Relaxed structures: Fm-3m K2Te(111) on P42/ncm AuBr(001)

3 cells of K2Te(111) on 5 of AuBr(001), with [10-1] along [110]; the film is strained by +2.9% and −1.0% in the plane and −0.7% along its normal. The learned potential PET-MAD placed the film on the substrate, for up to three pairs of terminations. DFT then relaxed up to 6 Å on each side of the interface, with the rest of the substrate held and the rest of the film rigid, and the same atoms of each slab alone.

The interface (30 Au, 30 Br, 24 K and 12 Te atoms), relaxed in r2SCAN+rVV10:
96
Lattice="4.1836 4.1836 0 -12.5509 8.3673 0 0 0 50.4" pbc="T T F"
Br 0.002 2.089 7.496
Br -8.365 6.273 7.496
Br -4.181 6.273 7.496
Br 0.002 6.273 7.496
Br -8.365 10.457 7.496
Au -1.042 3.131 9.491
Au -7.319 5.225 9.489
Au -3.136 5.225 9.489
Au 1.048 5.225 9.489
Au -9.41 7.314 9.491
Au -5.226 7.314 9.491
Au -1.042 7.314 9.491
Au -11.503 9.409 9.489
Au -7.319 9.409 9.489
Au -9.41 11.498 9.491
Br -2.089 4.176 11.475
Br 2.095 4.176 11.475
Br -10.456 8.36 11.475
Br -6.273 8.36 11.475
Br -2.089 8.36 11.475
Br 0 2.092 13.778
Br -8.367 6.275 13.778
Br -4.184 6.276 13.778
Br 0 6.276 13.778
Br -8.367 10.459 13.778
Au -1.046 1.046 15.764
Au -3.138 3.138 15.764
Au 1.046 3.138 15.764
Au -5.23 5.23 15.764
Au -1.046 5.23 15.764
Au -7.321 7.321 15.764
Au -3.138 7.321 15.764
Au -9.413 9.413 15.764
Au -5.23 9.413 15.764
Au -7.321 11.505 15.764
Br -6.276 4.184 17.75
Br -2.092 4.184 17.75
Br 2.092 4.184 17.75
Br -10.459 8.367 17.75
Br -6.276 8.367 17.75
Br -8.39 10.38 20.03
Br -0.072 2.104 20.056
Br -8.346 6.254 20.067
Br -4.151 6.345 20.092
Br 0.048 6.276 20.072
Au 0.941 0.966 21.99
Au -9.498 7.264 22.023
Au -0.941 7.388 22.049
Au -7.357 9.313 22.034
Au -9.498 11.395 21.986
Au -1.108 3.186 22.064
Au 1.078 5.182 22.055
Au -7.26 5.255 22.053
Au -3.042 5.298 22.052
Au -5.218 7.404 22.068
Br 2.056 4.024 24.045
Br -6.052 4.368 24.045
Br -10.764 8.121 23.994
Br -1.921 4.407 24.12
Br -6.405 8.263 24.114
K -2.333 2.078 26.53
K -3.815 7.542 26.473
K -9.113 9.18 26.555
Te -1.398 5.3 27.671
Te -6.967 6.67 27.663
Te -8.259 12.368 27.663
K 1.016 3.01 28.824
K -4.643 4.344 28.836
K -5.974 9.956 28.831
K -1.386 5.346 31.183
K -6.964 6.74 31.183
K -8.358 12.318 31.183
Te 0.951 3.006 32.336
Te -4.628 4.4 32.336
Te -6.022 9.978 32.336
K -2.29 2.062 33.493
K -3.684 7.64 33.493
K -9.262 9.035 33.493
K 0.939 3.021 35.847
K -4.64 4.416 35.847
K -6.034 9.994 35.847
Te -2.304 2.076 37
Te -3.698 7.654 37
Te -9.276 9.049 37
K -1.36 5.316 38.157
K -6.938 6.711 38.157
K -8.333 12.289 38.157
K -2.311 2.104 40.495
K -3.706 7.682 40.495
K -9.284 9.077 40.495
Te -1.38 5.335 41.692
Te -6.958 6.73 41.692
Te -8.352 12.308 41.692
K 0.956 3.002 42.77
K -4.623 4.396 42.77
K -6.017 9.974 42.77

The strained slab of Fm-3m K2Te(111) alone (24 K and 12 Te atoms), relaxed in r2SCAN+rVV10:
36
Lattice="4.1836 4.1836 0 -12.5509 8.3673 0 0 0 30.24" pbc="T T F"
K -2.319 2.063 7.043
K -3.712 7.645 7.036
K -9.293 9.037 7.04
Te -1.381 5.304 8.095
Te -6.959 6.7 8.094
Te -8.35 12.279 8.095
K 0.956 2.969 9.287
K -4.626 4.366 9.289
K -6.016 9.948 9.286
K -1.414 5.344 11.617
K -6.992 6.739 11.617
K -8.387 12.317 11.617
Te 0.922 3.004 12.77
Te -4.656 4.399 12.77
Te -6.051 9.977 12.77
K -2.318 2.061 13.926
K -3.713 7.639 13.926
K -9.291 9.034 13.926
K 0.91 3.02 16.28
K -4.668 4.415 16.28
K -6.063 9.993 16.28
Te -2.332 2.075 17.434
Te -3.726 7.653 17.434
Te -9.305 9.047 17.434
K -1.388 5.315 18.59
K -6.967 6.709 18.59
K -8.361 12.287 18.59
K -2.34 2.103 20.928
K -3.734 7.681 20.928
K -9.312 9.076 20.928
Te -1.408 5.334 22.126
Te -6.986 6.728 22.126
Te -8.381 12.306 22.126
K 0.927 3 23.204
K -4.651 4.395 23.204
K -6.045 9.973 23.204
